Relaxed crystal structures

Ta2CS2 (P-3m1), relaxed in r2SCAN+rVV10:
{"group": "P-3m1", "cell": {"a": 3.275, "c": 8.623}, "sites": [["Ta", "2d", "1/3", "2/3", 0.1369], ["C", "1a", 0, 0, 0], ["S", "2d", "2/3", "1/3", 0.3231]]}

Ta2CS2 (P3m1), relaxed in r2SCAN+rVV10:
{"group": "P3m1", "cell": {"a": 3.252, "c": 8.638}, "sites": [["C", "1a", 0, 0, 0], ["Ta", "1b", "1/3", "2/3", 0.131], ["S", "1c", "2/3", "1/3", 0.3184], ["Ta", "1c", "2/3", "1/3", 0.8541], ["S", "1a", 0, 0, 0.667]]}

OsTa2S2 (I4/mmm), relaxed in r2SCAN+rVV10:
{"group": "I4/mmm", "cell": {"a": 3.054, "c": 17.775}, "sites": [["Os", "2a", 0, 0, 0], ["Ta", "4e", 0, 0, 0.4002], ["S", "4e", 0, 0, 0.1752]]}

Hf2CS2 (P-3m1), relaxed in r2SCAN+rVV10:
{"group": "P-3m1", "cell": {"a": 3.431, "c": 8.781}, "sites": [["Hf", "2d", "1/3", "2/3", 0.1503], ["C", "1a", 0, 0, 0], ["S", "2d", "2/3", "1/3", 0.3245]]}

Ta2CS2 (P3m1), relaxed in r2SCAN+rVV10:
{"group": "P3m1", "cell": {"a": 3.263, "c": 17.267}, "sites": [["C", "1a", 0, 0, 0], ["Ta", "1b", "1/3", "2/3", 0.0686], ["S", "1c", "2/3", "1/3", 0.1618], ["S", "1a", 0, 0, 0.3347], ["Ta", "1c", "2/3", "1/3", 0.428], ["C", "1a", 0, 0, 0.501], ["Ta", "1b", "1/3", "2/3", 0.5662], ["S", "1c", "2/3", "1/3", 0.6598], ["S", "1b", "1/3", "2/3", 0.8381], ["Ta", "1c", "2/3", "1/3", 0.9315]]}
